Relaxed point defects in SrTe (Fm-3m)

Each is one defect in a periodic cell, named by the atoms that it adds and removes. Nearby atoms may have rearranged, and its site needn't be the most stable one. Unless it was free, the lattice is the bulk crystal's, which may come from another functional.

One Te vacancy (Sr27Te26, charge +2), relaxed in r2SCAN+rVV10:
53
Lattice="9.9992 0 -9.9992 0 9.9992 -9.9992 9.9992 9.9992 0" pbc="T T T"
Te 10.05 10.045 -16.671
Te 16.618 16.613 -16.673
Sr 19.99 16.672 -16.672
Sr 16.676 19.986 -16.671
Te 13.334 10.042 -13.385
Te 10.045 13.33 -13.384
Te 16.618 13.33 -13.39
Te 13.335 16.615 -13.385
Sr 6.677 6.673 -13.33
Te 10.006 6.658 -13.345
Sr 13.335 6.672 -13.328
Te 6.662 10.002 -13.345
Sr 9.991 9.988 -13.329
Sr 6.674 13.329 -13.332
Sr 19.99 13.33 -13.329
Sr 13.334 19.987 -13.327
Sr 13.334 13.328 -13.112
Te 10.049 3.331 -9.957
Te 13.332 6.616 -9.958
Te 6.661 6.658 -10
Sr 9.991 6.673 -10.014
Te 3.334 10.045 -9.957
Sr 6.675 9.988 -10.014
Te 10.003 10.002 -9.999
Sr 13.332 9.988 -10.013
Te 16.661 10.002 -10
Te 6.623 13.329 -9.963
Sr 9.992 13.329 -10.014
Sr 16.677 13.329 -10.018
Te 10.006 16.657 -10
Sr 13.332 16.673 -10.013
Te 13.334 13.33 -9.945
Te 6.609 3.331 -6.675
Sr 9.774 3.331 -6.674
Te 3.336 6.605 -6.67
Te 10.048 6.617 -6.672
Sr 6.677 6.672 -6.671
Sr 13.333 6.891 -6.672
Sr 3.335 9.769 -6.671
Te 6.619 10.043 -6.672
Sr 9.99 9.988 -6.673
Te 13.333 10.056 -6.67
Sr 6.894 13.328 -6.675
Te 10.058 13.33 -6.672
Sr 13.333 13.33 -6.67
Te 3.334 3.332 -3.397
Te 6.664 6.657 -3.345
Sr 9.992 6.672 -3.33
Sr 6.677 9.986 -3.33
Te 10.006 10.002 -3.347
Sr 3.334 3.331 -0.234
Sr 6.676 6.671 -0.016
Sr 9.991 9.987 -0.016

One Te vacancy (Sr27Te26, charge +1, atomic moments summing to 0.1 μB), relaxed in r2SCAN+rVV10:
53
Lattice="9.9992 0 -9.9992 0 9.9992 -9.9992 9.9992 9.9992 0" pbc="T T T"
Te 10.022 10.017 -16.671
Te 16.646 16.642 -16.671
Sr 16.67 19.994 -16.671
Te 13.333 10.016 -13.361
Te 10.019 13.328 -13.361
Te 16.645 13.33 -13.359
Te 13.336 16.642 -13.36
Sr 6.674 6.671 -13.332
Te 10.004 6.66 -13.342
Te 6.665 10 -13.342
Sr 9.994 9.991 -13.331
Sr 13.335 13.33 -13.269
Sr 13.335 19.993 -13.335
Te 10.021 3.332 -9.985
Te 13.332 6.642 -9.985
Te 6.664 6.66 -10.002
Sr 9.994 6.671 -10.012
Te 3.335 10.018 -9.985
Sr 6.673 9.991 -10.012
Te 10.002 10 -10.001
Sr 13.332 9.994 -10.008
Te 16.663 10 -10.002
Te 6.646 13.328 -9.986
Sr 10 13.33 -10.007
Te 13.334 13.329 -9.998
Sr 16.67 13.33 -10.009
Te 10.004 16.66 -10.002
Sr 13.333 16.665 -10.009
Te 6.661 3.331 -6.671
Sr 9.93 3.33 -6.675
Te 10.02 6.641 -6.674
Te 3.335 6.658 -6.672
Sr 6.669 6.664 -6.672
Sr 13.333 6.735 -6.672
Sr 3.333 9.925 -6.673
Te 6.646 10.016 -6.673
Sr 9.998 9.995 -6.673
Te 13.335 10.003 -6.672
Sr 6.737 13.33 -6.67
Te 10.007 13.331 -6.673
Sr 13.333 13.33 -6.67
Sr 9.998 16.665 -6.673
Te 3.335 3.33 -3.343
Sr 6.667 3.33 -3.339
Sr 3.335 6.665 -3.337
Te 6.665 6.66 -3.343
Sr 9.995 6.668 -3.334
Sr 6.674 9.99 -3.333
Te 10.006 10 -3.345
Sr 9.997 13.33 -3.336
Sr 3.331 3.33 -0.074
Sr 6.673 6.668 -0.012
Sr 9.994 9.99 -0.014

One interstitial Te atom (Sr27Te28, charge -1, atomic moments summing to 0.5 μB), loosely relaxed in r2SCAN+rVV10:
55
Lattice="9.9992 0 -9.9992 0 9.9992 -9.9992 9.9992 9.9992 0" pbc="T T T"
Te 17.068 16.781 -17.069
Te 13.193 13.226 -16.811
Te 10.011 9.968 -16.663
Sr 9.956 13.267 -16.675
Sr 16.668 19.923 -16.668
Sr 16.589 13.496 -16.59
Te 14.946 15.96 -14.933
Te 13.355 10.041 -13.354
Sr 13.389 13.487 -13.391
Te 10.168 6.64 -13.342
Te 6.7 9.955 -13.306
Sr 10.046 10.01 -13.349
Sr 6.675 13.269 -13.322
Te 9.993 13.303 -13.346
Sr 13.338 19.908 -13.339
Te 16.812 13.225 -13.196
Sr 7.041 6.695 -13.004
Te 12.854 16.79 -12.867
Te 13.34 6.643 -10.165
Te 10.003 3.299 -10.004
Sr 10.006 6.619 -10.003
Te 3.346 9.968 -9.99
Sr 6.658 10.01 -9.961
Te 10.005 9.95 -10.005
Sr 13.349 10.009 -10.045
Te 16.663 9.969 -10.01
Sr 3.332 13.264 -10.05
Te 6.658 13.307 -9.997
Sr 10 13.311 -10.001
Te 13.345 13.305 -9.997
Sr 16.674 13.267 -9.958
Te 9.994 16.586 -9.995
Sr 10.006 19.918 -10.006
Te 6.668 6.642 -9.858
Sr 3.317 6.631 -9.83
Sr 13.007 6.69 -7.031
Sr 0.141 6.633 -6.694
Te 9.857 6.641 -6.67
Sr 3.327 10.002 -6.678
Te 6.651 10.042 -6.651
Sr 9.962 10.008 -6.658
Te 13.307 9.955 -6.699
Te 9.995 13.306 -6.659
Sr 13.321 13.27 -6.677
Te 6.641 3.291 -6.642
Te 3.38 6.64 -6.614
Sr 6.629 6.665 -6.629
Te 3.363 3.281 -3.365
Te 6.611 6.638 -3.379
Sr 3.38 6.661 -3.379
Sr 9.822 6.628 -3.32
Sr 6.677 10.001 -3.327
Te 9.99 9.967 -3.345
Sr 10.05 13.262 -3.334
Sr 6.692 6.633 -0.14

Te in place of one Sr atom (Sr26Te28, charge +2), relaxed in r2SCAN+rVV10:
54
Lattice="9.9992 0 -9.9992 0 9.9992 -9.9992 9.9992 9.9992 0" pbc="T T T"
Te 9.981 9.996 -16.914
Te 13.321 13.321 -16.684
Sr 16.655 13.341 -16.659
Sr 13.341 16.655 -16.663
Te 16.673 16.672 -16.676
Te 10.005 6.68 -13.322
Te 6.688 10 -13.318
Sr 10.011 10.001 -13.326
Te 13.333 9.999 -13.334
Te 10.004 13.321 -13.325
Sr 13.346 13.341 -13.35
Te 16.68 13.322 -13.326
Te 13.33 16.672 -13.332
Sr 16.661 16.656 -13.344
Te 9.998 3.091 -10.008
Sr 6.639 3.361 -10.001
Te 6.682 6.68 -10.001
Sr 10.003 6.683 -10.002
Te 13.323 6.678 -10.007
Te 3.09 9.997 -10.026
Sr 6.679 10.002 -9.994
Te 10.001 10 -10.002
Sr 13.326 9.999 -10.012
Te 16.911 10.004 -9.983
Te 6.681 13.322 -10.002
Sr 10 13.321 -10.004
Te 13.321 13.32 -10.008
Sr 13.363 16.638 -10.007
Te 10.006 16.904 -10.002
Sr 3.341 3.342 -6.665
Te 6.672 3.328 -6.677
Te 3.324 6.675 -6.684
Sr 6.657 6.658 -6.658
Te 9.999 6.677 -6.682
Sr 3.35 9.998 -6.657
Te 6.67 9.999 -6.673
Sr 9.993 9.999 -6.677
Te 13.316 9.999 -6.689
Te 9.998 13.32 -6.684
Sr 9.996 3.356 -6.646
Sr 16.63 10 -6.635
Sr 9.999 16.638 -6.644
Sr 3.373 0 -3.375
Sr 0.007 3.359 -3.367
Sr 10.006 6.642 -3.362
Sr 3.349 6.658 -3.35
Sr 6.655 9.999 -3.352
Te 3.331 3.327 -3.333
Sr 6.662 3.345 -3.345
Te 6.683 6.678 -3.325
Te 10.024 10.001 -3.094
Te 0.003 0.001 -0.001
Sr 3.361 3.358 -0.01
Sr 6.645 6.643 -0.002

Te in place of one Sr atom (Sr26Te28, charge -2), relaxed in r2SCAN+rVV10:
54
Lattice="9.9992 0 -9.9992 0 9.9992 -9.9992 9.9992 9.9992 0" pbc="T T T"
Sr 10.023 13.294 -16.69
Te 9.993 9.997 -16.611
Te 13.364 13.335 -16.645
Te 16.687 16.656 -16.629
Sr 6.736 9.994 -16.442
Sr 10.024 9.997 -13.361
Te 16.659 13.328 -13.354
Sr 6.698 6.633 -13.3
Te 10.019 6.635 -13.325
Sr 3.445 9.997 -13.264
Te 13.32 9.996 -13.345
Sr 13.338 13.34 -13.315
Sr 6.699 13.355 -13.298
Te 10.019 13.359 -13.326
Te 13.371 16.655 -13.332
Sr 10.008 3.238 -13.218
Te 6.724 9.994 -13.218
Sr 10.007 16.755 -13.22
Te 18.649 9.996 -11.101
Te 6.683 6.617 -9.988
Sr 3.333 6.693 -9.989
Sr 10.023 6.669 -9.979
Te 13.382 6.668 -9.999
Te 3.351 9.997 -10
Sr 6.601 9.997 -9.958
Te 9.913 9.997 -10.033
Sr 13.138 9.996 -10.019
Sr 16.823 13.169 -10.015
Sr 3.333 13.301 -9.989
Sr 10.021 13.326 -9.98
Te 13.381 13.326 -9.998
Te 6.682 13.377 -9.987
Te 10.096 3.48 -9.939
Te 10.095 16.52 -9.94
Te 16.216 9.995 -9.535
Sr 9.985 9.996 -6.765
Sr 6.694 6.641 -6.677
Sr 0.025 6.697 -6.689
Sr 13.349 6.676 -6.671
Sr 3.258 9.995 -6.74
Te 6.652 9.993 -6.69
Sr 6.694 13.347 -6.677
Sr 13.35 13.315 -6.669
Te 6.688 3.333 -6.627
Te 3.368 6.657 -6.646
Te 10.014 6.664 -6.624
Te 13.332 9.995 -6.636
Te 10.016 13.328 -6.624
Te 10.287 9.996 -3.621
Te 6.659 6.659 -3.357
Sr 6.609 9.993 -3.43
Te 3.374 3.338 -3.331
Sr 3.339 6.651 -3.316
Sr 6.824 6.823 -0.017

Te in place of one Sr atom (Sr26Te28, charge -4), relaxed in r2SCAN+rVV10:
54
Lattice="9.9992 0 -9.9992 0 9.9992 -9.9992 9.9992 9.9992 0" pbc="T T T"
Te 10.813 10.801 -19.19
Te 13.342 13.352 -16.664
Te 16.618 16.615 -16.661
Sr 19.968 16.687 -16.706
Sr 16.682 19.966 -16.696
Te 9.776 9.777 -16.133
Te 13.351 9.981 -13.399
Te 9.985 13.346 -13.397
Sr 13.295 13.293 -13.386
Te 16.62 13.337 -13.385
Te 13.344 16.616 -13.385
Sr 6.699 6.694 -13.305
Te 10.02 6.66 -13.339
Sr 13.305 6.659 -13.347
Te 6.666 10.022 -13.34
Sr 6.661 13.303 -13.343
Sr 19.97 13.297 -13.317
Sr 13.307 19.966 -13.321
Sr 10.017 10.014 -13.13
Te 9.78 3.872 -10.228
Te 3.876 9.78 -10.228
Te 13.35 6.606 -10.022
Te 6.668 6.658 -9.983
Sr 10.024 6.873 -9.983
Sr 6.878 10.015 -9.987
Sr 13.408 9.96 -10.047
Te 16.625 9.984 -10.012
Te 6.608 13.346 -10.02
Te 13.322 13.32 -10.04
Sr 16.689 13.298 -10.036
Sr 9.966 13.405 -10.04
Te 9.984 16.626 -10.023
Sr 13.301 16.689 -10.037
Te 10.116 10.113 -9.892
Sr 9.985 3.02 -6.986
Sr 3.024 9.996 -6.982
Te 6.624 3.317 -6.687
Te 3.317 6.627 -6.689
Te 9.983 6.606 -6.655
Sr 13.295 6.627 -6.71
Sr 6.658 6.658 -6.699
Te 6.606 9.98 -6.653
Te 13.317 9.971 -6.687
Sr 6.62 13.292 -6.71
Te 9.967 13.32 -6.683
Sr 13.297 13.301 -6.708
Sr 9.958 9.96 -6.599
Te 3.32 3.317 -3.383
Te 6.648 6.645 -3.357
Te 9.993 9.983 -3.384
Sr 10.001 6.701 -3.302
Sr 6.713 9.996 -3.294
Sr 3.023 3.022 -0.021
Sr 6.706 6.7 -0.004

Te in place of one Sr atom (Sr26Te28, charge -1, atomic moments summing to 0.6 μB), relaxed in r2SCAN+rVV10:
54
Lattice="9.9992 0 -9.9992 0 9.9992 -9.9992 9.9992 9.9992 0" pbc="T T T"
Sr 16.716 16.668 -19.945
Sr 10.003 13.264 -16.668
Te 13.339 13.326 -16.654
Sr 16.669 13.332 -16.653
Sr 13.335 16.662 -16.657
Te 9.993 9.987 -16.635
Te 16.668 16.645 -16.608
Sr 6.729 9.987 -16.488
Sr 10.056 9.987 -13.375
Te 10.024 6.633 -13.332
Sr 6.7 6.65 -13.288
Sr 3.501 9.988 -13.262
Te 13.368 9.993 -13.331
Sr 16.671 10.034 -13.32
Te 10.017 13.335 -13.331
Sr 13.338 13.331 -13.323
Te 16.66 13.343 -13.331
Sr 6.695 13.359 -13.296
Te 13.379 16.647 -13.324
Sr 10.044 16.67 -13.274
Te 6.758 10.002 -13.232
Te 18.942 10.316 -11.046
Te 10.016 3.38 -9.977
Te 6.657 6.633 -9.965
Te 13.333 6.639 -9.992
Sr 3.282 6.704 -9.986
Sr 9.989 6.661 -10.002
Te 3.354 9.988 -9.997
Te 9.942 9.99 -10.046
Sr 13.193 9.991 -10.012
Sr 3.324 13.264 -9.99
Te 6.661 13.332 -9.975
Sr 9.997 13.346 -9.995
Te 13.338 13.328 -9.994
Sr 16.686 13.282 -9.989
Te 9.999 16.597 -9.993
Sr 6.614 9.985 -9.936
Te 16.372 9.969 -9.666
Sr 9.98 9.991 -6.796
Te 10 6.639 -6.658
Sr 0.007 6.703 -6.709
Sr 3.267 9.987 -6.723
Te 9.998 13.327 -6.655
Sr 13.33 13.314 -6.662
Te 6.666 3.334 -6.629
Te 3.347 6.649 -6.647
Sr 6.672 6.658 -6.64
Te 6.659 9.996 -6.625
Te 13.343 9.984 -6.648
Te 10.323 9.969 -3.618
Te 3.362 3.333 -3.326
Sr 3.351 6.656 -3.321
Te 6.699 6.707 -3.292
Sr 10.002 13.282 -3.306

Sr in place of one Te atom (Sr28Te26, charge +2), relaxed in r2SCAN+rVV10:
54
Lattice="9.9992 0 -9.9992 0 9.9992 -9.9992 9.9992 9.9992 0" pbc="T T T"
Sr 16.703 16.701 -19.986
Sr 12.556 12.55 -17.454
Te 16.684 16.684 -16.65
Sr 9.985 6.669 -16.647
Sr 6.671 9.985 -16.647
Te 10.179 10.175 -16.639
Sr 16.671 13.367 -16.63
Sr 13.366 16.67 -16.632
Sr 9.983 3.351 -13.329
Sr 6.686 6.687 -13.313
Te 10.023 6.68 -13.316
Sr 3.352 9.985 -13.328
Te 6.68 10.017 -13.318
Sr 10.019 10.021 -13.282
Te 13.36 10.013 -13.328
Sr 16.702 10.011 -13.295
Te 16.684 13.347 -13.314
Te 10.009 13.359 -13.323
Sr 13.366 13.366 -13.333
Sr 10.011 16.701 -13.294
Te 13.347 16.685 -13.314
Te 13.334 13.335 -10.08
Sr 6.669 3.351 -10.016
Sr 3.351 6.668 -10.015
Te 6.682 6.679 -9.976
Sr 10.021 6.717 -9.977
Te 13.359 6.671 -9.985
Sr 0.004 9.999 -9.995
Sr 6.715 10.021 -9.979
Te 10.03 10.029 -9.968
Sr 13.355 10.003 -9.997
Te 16.698 10.035 -9.965
Te 6.673 13.359 -9.988
Sr 10.004 13.354 -9.993
Te 10.034 16.696 -9.963
Te 10.185 3.356 -9.814
Te 3.358 10.172 -9.824
Sr 13.181 13.177 -6.823
Te 6.414 3.317 -6.683
Te 3.32 6.406 -6.681
Sr 6.671 6.669 -6.658
Te 13.337 9.921 -6.662
Te 9.924 13.337 -6.665
Te 10.014 6.673 -6.638
Te 6.669 10.014 -6.638
Sr 10.003 10.004 -6.643
Sr 9.454 3.494 -6.506
Sr 3.492 9.444 -6.506
Te 3.317 3.318 -3.594
Sr 6.667 3.339 -3.333
Sr 3.341 6.669 -3.329
Te 6.668 6.67 -3.33
Te 10.034 10.035 -3.3
Sr 3.491 3.494 -0.555

Sr in place of one Te atom (Sr28Te26, charge +4), loosely relaxed in r2SCAN+rVV10:
54
Lattice="9.9992 0 -9.9992 0 9.9992 -9.9992 9.9992 9.9992 0" pbc="T T T"
Sr 16.708 16.707 -19.99
Sr 12.318 12.304 -17.689
Sr 9.992 6.651 -16.643
Sr 6.653 9.992 -16.644
Te 10.195 10.196 -16.64
Te 16.65 16.65 -16.648
Te 13.355 10.069 -13.36
Te 10.061 13.354 -13.358
Te 16.644 13.351 -13.353
Sr 9.988 3.355 -13.344
Sr 6.695 6.696 -13.304
Te 10.028 6.68 -13.317
Sr 13.341 6.675 -13.32
Te 6.679 10.028 -13.32
Sr 10.011 10.012 -13.26
Sr 16.708 10.009 -13.289
Te 13.35 16.649 -13.348
Sr 10.008 16.707 -13.289
Sr 13.353 19.99 -13.349
Sr 13.362 13.366 -13.122
Sr 6.654 3.355 -10.01
Te 6.681 6.68 -9.971
Sr 10.012 6.736 -9.986
Sr 6.739 10.011 -9.988
Te 10.036 10.034 -9.962
Sr 13.352 9.999 -9.998
Te 16.684 10.041 -9.958
Te 13.336 13.331 -9.997
Sr 10.001 13.351 -9.997
Sr 13.354 16.648 -10.008
Te 10.041 16.682 -9.956
Te 13.355 6.636 -9.928
Te 6.637 13.353 -9.936
Te 10.2 3.354 -9.799
Te 3.359 10.189 -9.81
Sr 13.209 13.202 -6.794
Te 6.402 3.323 -6.683
Te 3.324 6.393 -6.678
Sr 6.68 6.675 -6.657
Te 13.335 10 -6.666
Te 10.004 13.333 -6.663
Te 10.071 6.638 -6.643
Sr 13.368 6.877 -6.632
Sr 10.002 10 -6.646
Te 6.637 10.071 -6.644
Sr 6.88 13.367 -6.636
Sr 9.385 3.516 -6.486
Sr 3.517 9.38 -6.481
Te 3.316 3.322 -3.604
Sr 6.672 3.341 -3.328
Te 6.666 6.668 -3.333
Te 10.04 10.041 -3.314
Sr 3.512 3.516 -0.619
Sr 9.947 9.948 -0.051

Sr in place of one Te atom (Sr28Te26, charge +3, atomic moments summing to 0.2 μB), relaxed in r2SCAN+rVV10:
54
Lattice="9.9992 0 -9.9992 0 9.9992 -9.9992 9.9992 9.9992 0" pbc="T T T"
Sr 16.712 16.71 -19.986
Sr 12.382 12.37 -17.621
Sr 9.99 6.654 -16.641
Sr 6.656 9.989 -16.641
Te 10.192 10.19 -16.632
Sr 16.724 13.369 -16.633
Sr 13.368 16.72 -16.631
Te 16.674 16.674 -16.648
Sr 9.986 3.357 -13.344
Sr 6.694 6.695 -13.305
Te 10.029 6.682 -13.314
Sr 13.342 6.672 -13.325
Sr 3.357 9.988 -13.343
Te 6.682 10.027 -13.316
Sr 10.016 10.018 -13.264
Te 13.36 10.035 -13.336
Sr 16.711 10.012 -13.287
Te 10.028 13.361 -13.331
Sr 13.364 13.367 -13.277
Te 16.67 13.351 -13.328
Sr 10.012 16.711 -13.285
Te 13.351 16.672 -13.325
Te 13.334 13.333 -10.061
Sr 6.655 3.357 -10.013
Sr 3.358 6.653 -10.01
Te 6.684 6.682 -9.97
Sr 10.018 6.734 -9.98
Te 13.361 6.664 -9.963
Sr 6.735 10.017 -9.983
Te 10.039 10.035 -9.96
Sr 13.358 10.005 -9.994
Te 16.695 10.043 -9.956
Te 6.667 13.36 -9.97
Sr 10.007 13.356 -9.991
Te 10.045 16.692 -9.954
Te 10.197 3.364 -9.803
Te 3.366 10.187 -9.809
Sr 13.182 13.176 -6.819
Te 6.401 3.321 -6.683
Te 3.323 6.394 -6.678
Sr 6.674 6.673 -6.656
Te 13.336 9.934 -6.663
Te 9.939 13.335 -6.665
Te 10.036 6.666 -6.637
Te 6.662 10.038 -6.639
Sr 10.005 10.006 -6.64
Sr 9.417 3.524 -6.479
Sr 3.523 9.407 -6.476
Te 3.318 3.32 -3.601
Sr 6.668 3.342 -3.332
Te 6.668 6.67 -3.331
Te 10.042 10.043 -3.304
Sr 3.521 3.523 -0.586
Sr 9.972 9.971 -0.027

One Sr vacancy (Sr63Te64, charge -2), relaxed in r2SCAN+rVV10:
127
Lattice="-13.3322 0 13.3322 0 13.3322 13.3322 -13.3322 13.3322 0" pbc="T T T"
Sr -3.267 3.266 0.001
Sr -6.666 6.666 0
Sr -10.066 10.066 0
Sr -3.269 -0.001 3.268
Te -3.343 3.341 3.342
Sr -0.001 3.266 3.267
Te -6.667 6.666 3.337
Te -9.991 9.99 3.342
Sr -13.334 10.065 3.267
Sr -10.068 13.332 3.265
Te -13.334 13.332 3.397
Sr -13.333 13.332 6.644
Sr -6.666 0 6.666
Te -6.666 3.337 6.666
Sr -13.333 6.666 6.667
Te -9.995 6.666 6.666
Sr -6.666 6.666 6.666
Te -3.338 6.666 6.666
Sr 0 6.666 6.666
Sr -16.659 10.006 6.661
Te -13.333 9.989 6.663
Sr -10.007 10.006 6.661
Te -6.666 9.995 6.666
Te -16.676 13.332 6.663
Te -9.99 13.332 6.662
Sr -6.667 13.332 6.666
Sr -16.659 16.658 6.661
Te -13.333 16.675 6.663
Sr -10.007 16.658 6.661
Te -9.99 3.342 9.99
Sr -16.658 6.66 10.007
Te -13.332 6.663 9.989
Sr -10.006 6.661 10.006
Te -6.666 6.666 9.995
Sr -20.004 10.006 10.007
Te -16.666 9.998 9.999
Sr -13.332 9.991 9.991
Te -9.998 9.998 9.998
Sr -6.661 10.007 10.006
Te -3.342 9.99 9.991
Te -20.002 13.332 9.989
Sr -16.674 13.332 9.991
Te -13.332 13.332 10.002
Sr -9.991 13.332 9.99
Te -6.663 13.332 9.989
Sr -20.004 16.658 10.006
Te -16.666 16.666 9.999
Sr -13.332 16.674 9.991
Te -9.999 16.666 9.999
Sr -6.661 16.658 10.006
Sr -16.658 20.004 10.007
Te -13.332 20.002 9.989
Sr -10.006 20.004 10.006
Sr -10.065 0 10.064
Sr -13.332 3.266 10.066
Sr 0 10.066 10.066
Sr -3.266 13.332 10.066
Sr -10.066 3.266 13.332
Te -13.333 3.398 13.333
Sr -13.333 6.645 13.333
Te -16.676 6.663 13.333
Te -9.989 6.663 13.332
Sr -6.666 6.666 13.332
Te -20.002 9.989 13.332
Sr -16.674 9.99 13.333
Te -13.333 10.002 13.333
Sr -9.991 9.991 13.332
Te -6.663 9.989 13.332
Sr -3.267 10.066 13.333
Te -23.268 13.332 13.331
Sr -20.021 13.332 13.332
Te -16.663 13.332 13.333
Sr -13.333 13.332 13.332
Te -10.002 13.332 13.332
Sr -6.645 13.332 13.332
Te -3.398 13.332 13.332
Te -20.002 16.675 13.332
Sr -16.674 16.673 13.333
Te -13.332 16.662 13.332
Sr -9.991 16.673 13.332
Te -6.663 16.675 13.332
Te -16.676 20.001 13.333
Sr -13.333 20.019 13.333
Te -9.989 20.001 13.332
Te -13.333 23.266 13.332
Sr -16.659 6.66 16.659
Te -13.333 6.662 16.675
Sr -10.007 6.66 16.658
Sr -20.005 10.006 16.658
Te -16.666 9.998 16.666
Sr -13.333 9.99 16.674
Te -9.999 9.998 16.666
Sr -6.661 10.006 16.658
Te -20.002 13.332 16.675
Sr -16.674 13.332 16.674
Te -13.333 13.332 16.663
Sr -9.992 13.332 16.673
Te -6.664 13.332 16.675
Te -23.323 16.674 16.674
Sr -20.004 16.657 16.658
Te -16.666 16.665 16.666
Sr -13.333 16.673 16.674
Te -9.999 16.666 16.666
Sr -6.661 16.658 16.658
Te -19.999 19.998 16.67
Sr -16.659 20.003 16.659
Te -13.333 20.001 16.676
Sr -10.007 20.003 16.658
Te -16.675 23.322 16.675
Sr -16.659 10.006 20.004
Te -13.333 9.989 20.002
Sr -10.007 10.006 20.004
Te -16.676 13.332 20.002
Sr -13.332 13.332 20.02
Te -9.989 13.332 20.001
Te -19.999 16.669 19.998
Sr -16.659 16.657 20.004
Te -13.333 16.675 20.002
Sr -10.007 16.658 20.004
Te -23.328 19.998 19.998
Sr -19.999 19.998 19.999
Te -16.67 19.998 19.999
Te -19.999 23.327 19.999
Te -13.332 13.332 23.267
Te -16.674 16.674 23.323
Te -19.998 19.998 23.327
Te -23.323 23.322 23.322
